Relaxed point defects in C6O11S (Pc)

Each is one defect in a periodic cell, named by the atoms that it adds and removes. Nearby atoms may have rearranged, and its site needn't be the most stable one. Unless it was free, the lattice is the bulk crystal's, which may come from another functional.

N in place of one O atom (C48NO87S8, charge -1), loosely relaxed in r2SCAN+rVV10:
144
Lattice="0 10.9905 0 -0.0264 5.4953 -10.8453 -18.0272 0 -0.135" pbc="T T T"
C -14.969 6.841 -10.938
C -9.482 6.863 -10.914
C -3.91 12.116 -10.658
C -17.98 15.184 -10.704
O -16.736 10.131 -10.46
O -4.98 7.333 -10.256
O -11.592 10.314 -10.263
O -15.653 13.039 -10.282
O -10.168 13.038 -10.262
O -11.519 15.801 -10.267
O -15.612 7.45 -10.181
O -10.138 7.546 -10.23
O -6.217 10.365 -10.246
O -6.075 15.576 -10.192
O -17.093 15.66 -10.111
O -4.367 12.747 -9.785
O -14.28 4.828 -8.99
O -3.402 4.766 -8.968
N -3.279 9.828 -9.003
O -8.816 4.817 -8.902
O -12.86 7.564 -8.916
O -14.215 10.314 -8.87
O -8.875 10.337 -8.874
O -7.424 13.009 -8.945
O -12.874 13.073 -8.912
S -1.091 7.415 -8.821
O -7.434 7.658 -8.783
S -1.174 11.872 -8.733
C -14.949 4.218 -8.251
C -9.477 4.139 -8.22
C -4.018 4.203 -8.155
C -17.924 6.84 -8.152
C -12.215 6.88 -8.225
C -3.998 9.359 -8.173
C -9.518 9.642 -8.193
C -14.944 9.7 -8.193
C -17.821 11.963 -8.172
C -12.222 12.389 -8.227
C -6.797 12.386 -8.177
C -6.761 6.949 -8.143
O -16.796 11.944 -7.604
O -11.568 6.196 -7.535
O -6.129 6.199 -7.511
O -17.027 6.425 -7.52
O -10.17 8.95 -7.515
O -15.666 9.086 -7.514
O -11.564 11.709 -7.544
O -10.141 14.452 -7.538
O -15.61 14.597 -7.51
O -6.183 11.772 -7.402
O -4.733 8.861 -7.328
O -4.618 14.614 -7.334
S -1.004 3.811 -6.497
O -14.269 6.253 -6.262
O -3.354 6.389 -6.311
O -12.868 3.483 -6.205
O -7.432 3.478 -6.182
O -8.827 6.212 -6.172
O -12.859 8.96 -6.177
O -14.218 11.717 -6.169
O -8.852 11.723 -6.161
O -3.349 11.961 -6.211
O -7.456 8.982 -6.136
S -1.19 9.571 -6.069
C -17.894 4.276 -5.675
C -6.763 4.144 -5.494
C -12.216 4.159 -5.512
C -14.96 6.871 -5.549
C -9.491 6.892 -5.495
C -3.999 6.97 -5.532
C -12.194 9.638 -5.499
C -6.703 9.611 -5.503
C -14.955 12.329 -5.5
C -9.52 12.396 -5.482
C -4.069 12.473 -5.454
C -17.984 9.842 -5.32
O -17.042 4.623 -4.955
O -11.561 4.834 -4.82
O -6.098 4.807 -4.802
O -15.642 7.487 -4.832
O -10.159 7.568 -4.817
O -5.997 10.248 -4.826
O -11.523 10.314 -4.822
O -15.685 12.939 -4.827
O -10.191 13.071 -4.803
O -4.611 7.511 -4.693
O -17.046 10.072 -4.656
O -4.77 13.01 -4.683
O -3.368 4.645 -3.56
O -14.299 4.789 -3.551
S -1.083 12.704 -3.589
O -12.879 2.054 -3.487
O -8.818 4.766 -3.475
S -1.104 7.03 -3.538
O -12.877 7.539 -3.482
O -7.434 7.515 -3.499
O -14.259 10.274 -3.499
O -8.806 10.284 -3.476
O -7.451 1.997 -3.418
O -3.351 10.226 -3.415
C -14.97 4.114 -2.872
C -17.863 6.661 -2.872
C -12.215 1.385 -2.8
C -9.492 4.109 -2.784
C -4.023 4.072 -2.784
C -12.206 6.87 -2.801
C -6.755 6.856 -2.814
C -9.487 9.621 -2.799
C -14.955 9.666 -2.782
C -6.761 12.313 -2.76
C -3.969 9.599 -2.651
C -0.051 12.221 -2.532
O -16.906 6.374 -2.268
O -15.636 3.438 -2.194
O -10.169 3.454 -2.094
O -11.529 6.204 -2.121
O -6.08 6.2 -2.125
O -10.171 8.96 -2.122
O -15.644 9.062 -2.061
O -6.076 11.637 -2.1
O -11.544 11.709 -2.115
O -4.665 3.479 -2.008
O -4.571 8.959 -1.878
O -17.297 11.851 -1.88
O -14.29 0.736 -0.849
O -8.806 0.681 -0.754
O -12.897 3.462 -0.773
S -0.969 4.04 -0.794
O -14.243 6.24 -0.793
O -8.829 6.176 -0.782
O -7.442 8.905 -0.804
O -12.848 8.971 -0.776
O -3.22 1.015 -0.742
O -7.428 3.403 -0.73
O -3.419 6.075 -0.734
S -1.105 9.057 -0.513
C -17.691 4.368 -0.191
C -4.084 1.43 -0.07
C -12.234 4.141 -0.094
C -6.804 4.134 -0.061
C -14.938 6.892 -0.115
C -9.484 6.859 -0.098
C -6.744 9.493 -0.074
C -12.173 9.639 -0.098

N in place of one O atom (C48NO87S8, charge +1), loosely relaxed in r2SCAN+rVV10:
144
Lattice="0 10.9905 0 -0.0264 5.4953 -10.8453 -18.0272 0 -0.135" pbc="T T T"
C -9.511 6.885 -10.892
C -15.006 6.977 -10.905
C -12.212 9.633 -10.918
C -6.695 9.658 -10.859
C -14.978 12.349 -10.863
C -9.528 12.368 -10.909
C -6.799 15.115 -10.884
C -12.196 15.151 -10.931
C -17.702 15.208 -10.82
C -0.128 9.926 -10.678
O -16.77 15.732 -10.357
O -11.487 15.797 -10.264
O -4.643 7.478 -10.194
O -15.653 7.631 -10.185
O -10.177 7.555 -10.209
O -11.527 10.283 -10.233
O -5.971 10.302 -10.202
O -15.719 12.931 -10.171
O -10.217 13.017 -10.225
O -6.113 15.744 -10.178
O -4.442 12.911 -10.101
O -17.432 10.326 -9.988
S -0.987 7.111 -9.09
O -3.453 4.775 -8.97
O -14.143 4.765 -8.877
O -8.804 4.776 -8.864
O -12.878 7.535 -8.888
O -7.45 7.52 -8.889
O -14.27 10.257 -8.926
O -8.778 10.297 -8.879
O -12.883 13.009 -8.879
O -7.402 12.997 -8.879
N -2.439 10.897 -8.656
C -17.834 6.781 -8.276
C -14.822 4.103 -8.2
C -9.512 4.13 -8.196
C -4.131 4.188 -8.222
C -12.179 6.891 -8.21
C -6.72 6.936 -8.193
C -9.468 9.647 -8.196
C -14.981 9.699 -8.187
C -6.734 12.342 -8.184
C -12.187 12.359 -8.202
S -2.104 12.443 -8.204
C -3.196 10.073 -8.129
O -3.859 9.183 -7.798
O -16.967 6.485 -7.551
C -0.535 12.376 -7.618
S -0.716 3.817 -7.511
O -11.483 6.244 -7.531
O -5.976 6.36 -7.498
O -10.152 8.996 -7.51
O -11.495 11.709 -7.523
O -6.044 11.695 -7.495
O -15.52 14.441 -7.525
O -10.213 14.471 -7.525
O -4.764 14.55 -7.466
O -15.706 9.158 -7.448
O -17.559 11.89 -7.448
C -17.975 4.019 -6.27
O -12.889 3.448 -6.166
O -3.189 6.141 -6.246
O -14.23 6.234 -6.195
O -8.771 6.237 -6.172
O -12.911 8.959 -6.183
O -7.349 8.967 -6.208
O -14.251 11.716 -6.179
O -7.471 3.461 -6.116
S -1.03 9.11 -6.059
O -8.78 11.707 -6.138
O -3.632 11.503 -5.913
C -12.221 4.114 -5.478
C -6.805 4.16 -5.46
C -14.933 6.849 -5.494
C -3.841 6.788 -5.523
C -9.49 6.871 -5.504
C -12.226 9.61 -5.496
C -14.953 12.34 -5.487
C -9.496 12.355 -5.479
C -6.727 9.587 -5.441
O -17.427 4.262 -5.288
C -17.89 9.685 -5.344
C -4.294 12.222 -5.273
O -11.557 4.782 -4.789
O -6.121 4.849 -4.81
O -15.655 7.448 -4.799
O -10.202 7.509 -4.835
O -4.464 7.456 -4.795
O -11.545 10.263 -4.809
O -15.679 12.957 -4.809
O -10.205 13.006 -4.82
O -17.022 10.125 -4.705
O -6.084 10.2 -4.68
O -4.922 12.963 -4.628
S -1.214 12.731 -3.813
O -3.385 4.529 -3.711
O -12.958 2.04 -3.467
O -14.373 4.735 -3.525
O -8.826 4.801 -3.459
O -12.905 7.505 -3.464
O -7.433 7.543 -3.506
O -14.246 10.26 -3.465
O -8.816 10.273 -3.461
S -0.988 6.838 -3.437
O -3.283 10.092 -3.424
O -7.558 2.022 -3.311
C -4.014 4.037 -2.859
C -12.271 1.387 -2.783
C -15.001 4.079 -2.789
C -9.492 4.135 -2.769
C -12.216 6.855 -2.781
C -6.803 6.87 -2.79
C -14.935 9.626 -2.766
C -9.501 9.613 -2.783
C -0.147 12.237 -2.791
C -6.841 1.374 -2.658
C -17.754 6.517 -2.729
C -3.959 9.539 -2.65
O -15.648 3.432 -2.064
O -10.154 3.465 -2.079
O -11.527 6.204 -2.1
O -6.159 6.205 -2.078
O -16.817 6.259 -2.085
O -10.178 8.948 -2.104
O -15.635 9 -2.073
O -11.587 11.725 -2.099
O -17.395 11.859 -2.15
O -4.618 3.525 -2
O -6.104 11.722 -2.017
O -4.618 8.968 -1.871
O -3.446 6.276 -1.051
O -3.34 0.752 -0.871
S -1.084 3.913 -0.917
O -14.344 0.818 -0.78
O -12.872 3.489 -0.759
O -8.812 0.72 -0.729
O -7.381 3.515 -0.67
O -8.806 6.227 -0.744
O -14.223 6.261 -0.71
O -12.88 9.011 -0.75
O -7.442 8.979 -0.748
S -0.908 9.022 -0.433
C -3.955 6.842 -0.169
C -3.993 1.359 -0.115

N in place of one O atom (C48NO87S8, atomic moments summing to 0.7 μB), loosely relaxed in r2SCAN+rVV10:
144
Lattice="0 10.9905 0 -0.0264 5.4953 -10.8453 -18.0272 0 -0.135" pbc="T T T"
C -14.957 6.856 -10.892
C -9.511 6.874 -10.911
C -12.208 9.623 -10.919
C -6.765 9.655 -10.883
C -14.972 12.316 -10.885
C -12.241 15.119 -10.91
C -17.919 15.169 -10.736
O -17.049 10.131 -10.26
O -15.641 7.473 -10.175
O -10.184 7.542 -10.231
O -11.532 10.292 -10.24
O -6.075 10.312 -10.207
O -15.692 12.919 -10.192
O -10.183 13.044 -10.229
O -4.595 12.957 -10.155
O -11.58 15.793 -10.223
O -6.124 15.76 -10.19
O -4.656 7.509 -10.128
O -17.033 15.597 -10.111
N -3.081 10.242 -9.183
O -3.411 4.761 -8.991
S -1.013 7.213 -8.968
O -14.291 4.734 -8.892
O -8.831 4.791 -8.892
O -12.878 7.515 -8.886
O -7.455 7.526 -8.909
O -14.259 10.242 -8.915
O -8.831 10.307 -8.892
O -12.877 13.013 -8.893
O -7.434 13.02 -8.899
S -1.505 12.156 -8.728
C -9.504 4.126 -8.208
C -4.042 4.166 -8.211
C -17.877 6.755 -8.188
C -12.196 6.86 -8.202
C -6.753 6.909 -8.21
C -14.955 9.631 -8.202
C -9.498 9.638 -8.206
C -3.659 9.767 -8.212
C -12.198 12.354 -8.209
C -6.768 12.384 -8.18
C -14.963 15.077 -8.19
C -0.134 11.947 -7.987
O -17.152 11.758 -7.572
O -11.51 6.206 -7.52
O -6.044 6.296 -7.512
O -17.009 6.401 -7.493
O -15.655 9.031 -7.487
O -10.159 8.967 -7.517
O -11.516 11.696 -7.526
O -6.096 11.755 -7.463
O -15.637 14.431 -7.489
O -10.171 14.449 -7.521
O -4.65 14.541 -7.423
O -4.258 9.219 -7.344
S -1.047 3.882 -6.416
O -3.347 6.329 -6.279
O -7.325 8.987 -6.271
O -12.893 3.428 -6.177
O -7.447 3.481 -6.168
O -14.248 6.2 -6.207
O -8.812 6.227 -6.195
O -12.888 8.941 -6.169
O -14.284 11.68 -6.216
O -8.823 11.704 -6.16
S -1.149 9.337 -6.063
O -3.346 11.942 -6.12
C -17.891 4.255 -5.617
C -12.237 4.11 -5.493
C -6.792 4.172 -5.492
C -14.941 6.821 -5.499
C -9.5 6.879 -5.513
C -3.992 6.918 -5.505
C -12.211 9.608 -5.492
C -6.708 9.647 -5.53
C -14.962 12.292 -5.487
C -9.518 12.362 -5.49
C -17.924 9.713 -5.364
C -4.085 12.483 -5.397
O -17.019 4.547 -4.902
O -11.578 4.791 -4.811
O -6.129 4.857 -4.819
O -15.636 7.436 -4.792
O -10.182 7.535 -4.83
O -11.532 10.276 -4.816
O -6.088 10.301 -4.788
O -15.647 12.898 -4.763
O -10.207 13.022 -4.819
O -4.617 7.518 -4.719
O -16.989 10.033 -4.744
O -4.805 13.042 -4.665
S -1.004 12.545 -3.652
O -3.401 4.637 -3.64
O -12.872 2.028 -3.464
O -14.294 4.747 -3.489
O -8.828 4.807 -3.483
S -1.037 6.941 -3.477
O -12.895 7.521 -3.467
O -7.449 7.566 -3.524
O -14.25 10.255 -3.453
O -8.817 10.297 -3.469
O -3.421 10.284 -3.526
O -7.486 2.047 -3.407
C -12.194 1.368 -2.78
C -14.959 4.092 -2.786
C -9.49 4.137 -2.792
C -4.031 4.11 -2.811
C -17.788 6.603 -2.802
C -12.223 6.857 -2.781
C -6.817 6.894 -2.808
C -9.491 9.629 -2.789
C -6.806 1.388 -2.725
C -14.945 9.646 -2.736
C -4.038 9.682 -2.741
C -17.98 12.145 -2.72
O -16.834 6.338 -2.182
O -15.628 3.442 -2.084
O -10.148 3.465 -2.102
O -11.548 6.195 -2.097
O -6.177 6.227 -2.096
O -10.16 8.958 -2.108
O -11.512 11.7 -2.098
O -4.642 3.563 -1.978
O -15.643 9.044 -2.022
O -6.117 11.724 -2.045
O -4.637 9.063 -1.95
O -17.194 11.83 -1.918
S -0.99 3.945 -0.99
O -3.442 6.323 -1.011
O -14.249 0.739 -0.765
O -3.294 0.888 -0.835
O -12.853 3.458 -0.754
O -8.821 6.217 -0.761
O -12.874 8.949 -0.752
O -7.426 8.967 -0.76
O -8.807 0.712 -0.745
O -7.421 3.498 -0.716
O -14.227 6.214 -0.732
S -1.045 9.111 -0.589
C -4.016 6.876 -0.16
C -3.97 1.444 -0.061
C -17.879 4.326 -0.145
C -9.491 6.881 -0.073
C -6.766 9.618 -0.051
